Relaxed crystal structures

CaNi4O8 (R-3m), relaxed in r2SCAN+U+rVV10:
{"group": "R-3m", "cell": {"a": 5.646, "c": 16.643}, "sites": [["Ca", "3a", 0, 0, 0], ["Ni", "3b", 0, 0, 0.5], ["Ni", "9d", 0.5, 0, 0.5], ["O", "6c", 0, 0, 0.2239], ["O", "18h", 0.156, 0.844, 0.1069]]}

MgSeO4 (Cmcm), relaxed in r2SCAN+U+rVV10:
{"group": "Cmcm", "cell": {"a": 5.433, "b": 8.135, "c": 6.44}, "sites": [["Mg", "4a", 0, 0, 0], ["Se", "4c", 0, 0.3537, 0.25], ["O", "8f", 0, 0.2464, 0.0378], ["O", "8g", 0.2474, 0.4746, 0.25]]}

Ca2NiTeO6 (P21/c), relaxed in r2SCAN+U+rVV10:
{"group": "P2_1/c", "cell": {"a": 5.401, "b": 5.549, "c": 9.354, "beta": 124.81}, "sites": [["Ca", "4e", 0.2349, 0.0534, 0.7484], ["Ni", "2a", 0, 0, 0], ["Te", "2d", 0.5, 0, 0.5], ["O", "4e", 0.1658, 0.1936, 0.4545], ["O", "4e", 0.2598, 0.7146, 0.4494], ["O", "4e", 0.3526, 0.03, 0.259]]}

Ba3Ni6V2O8(AsO4)4 (P1), relaxed in r2SCAN+U+rVV10:
{"group": "P1", "cell": {"a": 4.972, "b": 8.13, "c": 13.156, "alpha": 76.64, "beta": 79.11, "gamma": 72.2}, "sites": [["Ba", "1a", 0, 0, 0], ["Ba", "1a", 0.3349, 0.0026, 0.3338], ["Ba", "1a", 0.6676, 0.0022, 0.668], ["Ni", "1a", 0.1122, 0.5038, 0.278], ["Ni", "1a", 0.23, 0.4902, 0.0569], ["Ni", "1a", 0.4449, 0.5055, 0.6118], ["Ni", "1a", 0.5631, 0.4882, 0.3913], ["Ni", "1a", 0.7733, 0.5079, 0.9439], ["Ni", "1a", 0.8914, 0.4916, 0.7241], ["V", "1a", 0.1029, 0.273, 0.5264], ["V", "1a", 0.7703, 0.2732, 0.1921], ["As", "1a", 0.2326, 0.7267, 0.8085], ["As", "1a", 0.4335, 0.2739, 0.8594], ["As", "1a", 0.5691, 0.7239, 0.1431], ["As", "1a", 0.9032, 0.724, 0.4757], ["O", "1a", 0.0339, 0.6549, 0.5945], ["O", "1a", 0.0724, 0.3403, 0.1879], ["O", "1a", 0.1363, 0.9449, 0.7835], ["O", "1a", 0.1595, 0.654, 0.3763], ["O", "1a", 0.1766, 0.3433, 0.9588], ["O", "1a", 0.2, 0.0551, 0.5503], ["O", "1a", 0.2745, 0.6545, 0.1469], ["O", "1a", 0.3009, 0.3425, 0.7411], ["O", "1a", 0.363, 0.6583, 0.9273], ["O", "1a", 0.4042, 0.3404, 0.5233], ["O", "1a", 0.4715, 0.9421, 0.1199], ["O", "1a", 0.4891, 0.6572, 0.709], ["O", "1a", 0.5116, 0.3401, 0.2943], ["O", "1a", 0.531, 0.0558, 0.8839], ["O", "1a", 0.6083, 0.6546, 0.4801], ["O", "1a", 0.6388, 0.3414, 0.0714], ["O", "1a", 0.7015, 0.6533, 0.2614], ["O", "1a", 0.7286, 0.3432, 0.8547], ["O", "1a", 0.8063, 0.9425, 0.4511], ["O", "1a", 0.8247, 0.6553, 0.0429], ["O", "1a", 0.8436, 0.3405, 0.6283], ["O", "1a", 0.8667, 0.0553, 0.2162], ["O", "1a", 0.9372, 0.6576, 0.8129], ["O", "1a", 0.9717, 0.3401, 0.4058]]}

NiGeTeO6 (P-31c), relaxed in r2SCAN+U+rVV10:
{"group": "P-31c", "cell": {"a": 4.961, "c": 8.842}, "sites": [["Ni", "2b", 0, 0, 0], ["Ge", "2c", "1/3", "2/3", 0.25], ["Te", "2d", "2/3", "1/3", 0.25], ["O", "12i", 0.0051, 0.3575, 0.1328]]}

NiGeTeO6 (P42nm), relaxed in r2SCAN+U+rVV10:
{"group": "P4_2nm", "cell": {"a": 4.534, "c": 8.915}, "sites": [["Ni", "2a", 0, 0, 0], ["Ge", "2a", 0, 0, 0.3309], ["Te", "2a", 0, 0, 0.6668], ["O", "4c", 0.313, 0.313, 0.9967], ["O", "4c", 0.297, 0.297, 0.3253], ["O", "4c", 0.3017, 0.3017, 0.6748]]}

NiGeTeO6 (P42nm), relaxed in r2SCAN:
{"group": "P4_2nm", "cell": {"a": 4.544, "c": 8.92}, "sites": [["Ni", "2a", 0, 0, 0], ["Ge", "2a", 0, 0, 0.3308], ["Te", "2a", 0, 0, 0.6668], ["O", "4c", 0.3127, 0.3127, 0.9966], ["O", "4c", 0.2976, 0.2976, 0.3259], ["O", "4c", 0.3023, 0.3023, 0.6744]]}
